Relaxed structures: Na2InGaH4

A uniaxial stress strained Na2InGaH4 along [001]. Positive strain is tensile. Indices refer to the conventional cell of the ordered crystal (Amm2). The atoms and the rest of the lattice relaxed, so that the only stress is the imposed one.

Na2InGaH4 (Amm2), relaxed in optB88-vdW (VASP):
{"group": "Amm2", "cell": {"a": 4.601, "b": 4.971, "c": 11.36}, "sites": [["Ga", "2a", 0, 0, 0.5626], ["H", "4d", 0, 0.2494, 0.1575], ["H", "4e", 0.5, 0.2331, 0.8368], ["In", "2b", 0.5, 0, 0.4484], ["Na", "2a", 0, 0, 0.8379], ["Na", "2b", 0.5, 0, 0.1625]]}

Na2InGaH4 (Amm2), relaxed in HSE06 (our DFT code):
{"group": "Amm2", "cell": {"a": 4.59, "b": 5.025, "c": 11.47}, "sites": [["Ga", "2a", 0, 0, 0.5625], ["H", "4d", 0, 0.2478, 0.6555], ["H", "4e", 0.5, 0.2357, 0.8392], ["In", "2b", 0.5, 0, 0.4479], ["Na", "2a", 0, 0, 0.8364], ["Na", "2b", 0.5, 0, 0.1637]]}

Na2InGaH4 (Amm2), relaxed in PBEsol+D3 (SIESTA):
{"group": "Amm2", "cell": {"a": 4.573, "b": 4.884, "c": 11.078}, "sites": [["Ga", "2a", 0, 0, 0.5633], ["H", "4d", 0, 0.2421, 0.159], ["H", "4e", 0.5, 0.2247, 0.8357], ["In", "2b", 0.5, 0, 0.4467], ["Na", "2a", 0, 0, 0.8428], ["Na", "2b", 0.5, 0, 0.1579]]}

Na2InGaH4 (Amm2), +0.8% uniaxial strain along [001], relaxed in r2SCAN (our DFT code):
{"group": "Amm2", "cell": {"a": 4.569, "b": 4.978, "c": 11.425}, "sites": [["Ga", "2a", 0, 0, 0.5628], ["H", "4d", 0, 0.2479, 0.6557], ["H", "4e", 0.5, 0.235, 0.8387], ["In", "2b", 0.5, 0, 0.4481], ["Na", "2a", 0, 0, 0.8384], ["Na", "2b", 0.5, 0, 0.1618]]}

Na2InGaH4 (Amm2), +0.8% uniaxial strain along [001], relaxed in PBEsol (our DFT code):
{"group": "Amm2", "cell": {"a": 4.56, "b": 4.915, "c": 11.321}, "sites": [["Ga", "2a", 0, 0, 0.5627], ["H", "4d", 0, 0.2466, 0.1564], ["H", "4e", 0.5, 0.2294, 0.8382], ["In", "2b", 0.5, 0, 0.4476], ["Na", "2a", 0, 0, 0.8406], ["Na", "2b", 0.5, 0, 0.1601]]}

Na2InGaH4 (Amm2), +0.8% uniaxial strain along [001], relaxed in optB88-vdW (VASP):
{"group": "Amm2", "cell": {"a": 4.592, "b": 4.971, "c": 11.45}, "sites": [["Ga", "2a", 0, 0, 0.5625], ["H", "4d", 0, 0.2497, 0.1569], ["H", "4e", 0.5, 0.2336, 0.8374], ["In", "2b", 0.5, 0, 0.4486], ["Na", "2a", 0, 0, 0.837], ["Na", "2b", 0.5, 0, 0.1633]]}

Na2InGaH4 (Amm2), +0.8% uniaxial strain along [001], relaxed in HSE06 (our DFT code):
{"group": "Amm2", "cell": {"a": 4.581, "b": 5.026, "c": 11.564}, "sites": [["Ga", "2a", 0, 0, 0.5624], ["H", "4d", 0, 0.2475, 0.6549], ["H", "4e", 0.5, 0.2362, 0.8398], ["In", "2b", 0.5, 0, 0.4481], ["Na", "2a", 0, 0, 0.8354], ["Na", "2b", 0.5, 0, 0.1645]]}

Na2InGaH4 (Amm2), +0.8% uniaxial strain along [001], relaxed in PBEsol+D3 (SIESTA):
{"group": "Amm2", "cell": {"a": 4.564, "b": 4.885, "c": 11.167}, "sites": [["Ga", "2a", 0, 0, 0.5631], ["H", "4d", 0, 0.2424, 0.1584], ["H", "4e", 0.5, 0.2253, 0.8363], ["In", "2b", 0.5, 0, 0.4468], ["Na", "2a", 0, 0, 0.842], ["Na", "2b", 0.5, 0, 0.1587]]}

Na2InGaH4 (Amm2), +1.6% uniaxial strain along [001], relaxed in r2SCAN (our DFT code):
{"group": "Amm2", "cell": {"a": 4.56, "b": 4.978, "c": 11.516}, "sites": [["Ga", "2a", 0, 0, 0.5628], ["H", "4d", 0, 0.2477, 0.6551], ["H", "4e", 0.5, 0.2355, 0.8393], ["In", "2b", 0.5, 0, 0.4483], ["Na", "2a", 0, 0, 0.8375], ["Na", "2b", 0.5, 0, 0.1626]]}

Na2InGaH4 (Amm2), +1.6% uniaxial strain along [001], relaxed in PBEsol (our DFT code):
{"group": "Amm2", "cell": {"a": 4.552, "b": 4.914, "c": 11.411}, "sites": [["Ga", "2a", 0, 0, 0.5625], ["H", "4d", 0, 0.2468, 0.1558], ["H", "4e", 0.5, 0.2299, 0.8388], ["In", "2b", 0.5, 0, 0.4478], ["Na", "2a", 0, 0, 0.8397], ["Na", "2b", 0.5, 0, 0.1609]]}

Na2InGaH4 (Amm2), +1.6% uniaxial strain along [001], relaxed in optB88-vdW (VASP):
{"group": "Amm2", "cell": {"a": 4.583, "b": 4.972, "c": 11.541}, "sites": [["Ga", "2a", 0, 0, 0.5624], ["H", "4d", 0, 0.2499, 0.1563], ["H", "4e", 0.5, 0.2341, 0.838], ["In", "2b", 0.5, 0, 0.4488], ["Na", "2a", 0, 0, 0.836], ["Na", "2b", 0.5, 0, 0.1642]]}

Na2InGaH4 (Amm2), +1.6% uniaxial strain along [001], relaxed in HSE06 (our DFT code):
{"group": "Amm2", "cell": {"a": 4.573, "b": 5.027, "c": 11.656}, "sites": [["Ga", "2a", 0, 0, 0.5623], ["H", "4d", 0, 0.2473, 0.6544], ["H", "4e", 0.5, 0.2367, 0.8405], ["In", "2b", 0.5, 0, 0.4483], ["Na", "2a", 0, 0, 0.8345], ["Na", "2b", 0.5, 0, 0.1653]]}

Na2InGaH4 (Amm2), +1.6% uniaxial strain along [001], relaxed in PBEsol+D3 (SIESTA):
{"group": "Amm2", "cell": {"a": 4.557, "b": 4.885, "c": 11.255}, "sites": [["Ga", "2a", 0, 0, 0.563], ["H", "4d", 0, 0.2427, 0.1578], ["H", "4e", 0.5, 0.2259, 0.8369], ["In", "2b", 0.5, 0, 0.4471], ["Na", "2a", 0, 0, 0.8411], ["Na", "2b", 0.5, 0, 0.1596]]}

Na2InGaH4 (Amm2), +2.4% uniaxial strain along [001], relaxed in r2SCAN (our DFT code):
{"group": "Amm2", "cell": {"a": 4.553, "b": 4.978, "c": 11.607}, "sites": [["Ga", "2a", 0, 0, 0.5627], ["H", "4d", 0, 0.2475, 0.6545], ["H", "4e", 0.5, 0.236, 0.8399], ["In", "2b", 0.5, 0, 0.4485], ["Na", "2a", 0, 0, 0.8366], ["Na", "2b", 0.5, 0, 0.1634]]}

Na2InGaH4 (Amm2), +2.4% uniaxial strain along [001], relaxed in PBEsol (our DFT code):
{"group": "Amm2", "cell": {"a": 4.545, "b": 4.914, "c": 11.501}, "sites": [["Ga", "2a", 0, 0, 0.5624], ["H", "4d", 0, 0.247, 0.1551], ["H", "4e", 0.5, 0.2304, 0.8395], ["In", "2b", 0.5, 0, 0.448], ["Na", "2a", 0, 0, 0.8388], ["Na", "2b", 0.5, 0, 0.1616]]}

Na2InGaH4 (Amm2), +2.4% uniaxial strain along [001], relaxed in optB88-vdW (VASP):
{"group": "Amm2", "cell": {"a": 4.576, "b": 4.972, "c": 11.632}, "sites": [["Ga", "2a", 0, 0, 0.5623], ["H", "4d", 0, 0.2499, 0.6557], ["H", "4e", 0.5, 0.2346, 0.8386], ["In", "2b", 0.5, 0, 0.449], ["Na", "2a", 0, 0, 0.835], ["Na", "2b", 0.5, 0, 0.1651]]}

Na2InGaH4 (Amm2), +2.4% uniaxial strain along [001], relaxed in HSE06 (our DFT code):
{"group": "Amm2", "cell": {"a": 4.562, "b": 5.03, "c": 11.748}, "sites": [["Ga", "2a", 0, 0, 0.5623], ["H", "4d", 0, 0.2469, 0.6538], ["H", "4e", 0.5, 0.2373, 0.841], ["In", "2b", 0.5, 0, 0.4484], ["Na", "2a", 0, 0, 0.8336], ["Na", "2b", 0.5, 0, 0.166]]}

Na2InGaH4 (Amm2), +2.4% uniaxial strain along [001], relaxed in PBEsol+D3 (SIESTA):
{"group": "Amm2", "cell": {"a": 4.549, "b": 4.887, "c": 11.344}, "sites": [["Ga", "2a", 0, 0, 0.5629], ["H", "4d", 0, 0.243, 0.1572], ["H", "4e", 0.5, 0.2265, 0.8375], ["In", "2b", 0.5, 0, 0.4473], ["Na", "2a", 0, 0, 0.8401], ["Na", "2b", 0.5, 0, 0.1604]]}

Na2InGaH4 (Amm2), +2.4% uniaxial strain along [001], other dimensions held, relaxed in r2SCAN (our DFT code):
{"group": "Amm2", "cell": {"a": 4.578, "b": 4.977, "c": 11.607}, "sites": [["Ga", "2a", 0, 0, 0.5623], ["H", "4d", 0, 0.2475, 0.6543], ["H", "4e", 0.5, 0.236, 0.8401], ["In", "2b", 0.5, 0, 0.4488], ["Na", "2a", 0, 0, 0.8366], ["Na", "2b", 0.5, 0, 0.1636]]}

Na2InGaH4 (Amm2), +2.4% uniaxial strain along [001], other dimensions held, relaxed in PBEsol (our DFT code):
{"group": "Amm2", "cell": {"a": 4.568, "b": 4.916, "c": 11.501}, "sites": [["Ga", "2a", 0, 0, 0.5621], ["H", "4d", 0, 0.2471, 0.1549], ["H", "4e", 0.5, 0.2305, 0.8396], ["In", "2b", 0.5, 0, 0.4483], ["Na", "2a", 0, 0, 0.8387], ["Na", "2b", 0.5, 0, 0.1618]]}

Na2InGaH4 (Amm2), +2.4% uniaxial strain along [001], other dimensions held, relaxed in optB88-vdW (VASP):
{"group": "Amm2", "cell": {"a": 4.601, "b": 4.971, "c": 11.632}, "sites": [["Ga", "2a", 0, 0, 0.562], ["H", "4d", 0, 0.2498, 0.6556], ["H", "4e", 0.5, 0.2346, 0.8387], ["In", "2b", 0.5, 0, 0.4492], ["Na", "2a", 0, 0, 0.8349], ["Na", "2b", 0.5, 0, 0.1653]]}

Na2InGaH4 (Amm2), +2.4% uniaxial strain along [001], other dimensions held, relaxed in HSE06 (our DFT code):
{"group": "Amm2", "cell": {"a": 4.59, "b": 5.026, "c": 11.748}, "sites": [["Ga", "2a", 0, 0, 0.5619], ["H", "4d", 0, 0.247, 0.6536], ["H", "4e", 0.5, 0.2372, 0.8412], ["In", "2b", 0.5, 0, 0.4487], ["Na", "2a", 0, 0, 0.8336], ["Na", "2b", 0.5, 0, 0.1663]]}

Na2InGaH4 (Amm2), +2.4% uniaxial strain along [001], other dimensions held, relaxed in PBEsol+D3 (SIESTA):
{"group": "Amm2", "cell": {"a": 4.572, "b": 4.884, "c": 11.344}, "sites": [["Ga", "2a", 0, 0, 0.5625], ["H", "4d", 0, 0.2429, 0.157], ["H", "4e", 0.5, 0.2264, 0.8377], ["In", "2b", 0.5, 0, 0.4476], ["Na", "2a", 0, 0, 0.84], ["Na", "2b", 0.5, 0, 0.1605]]}
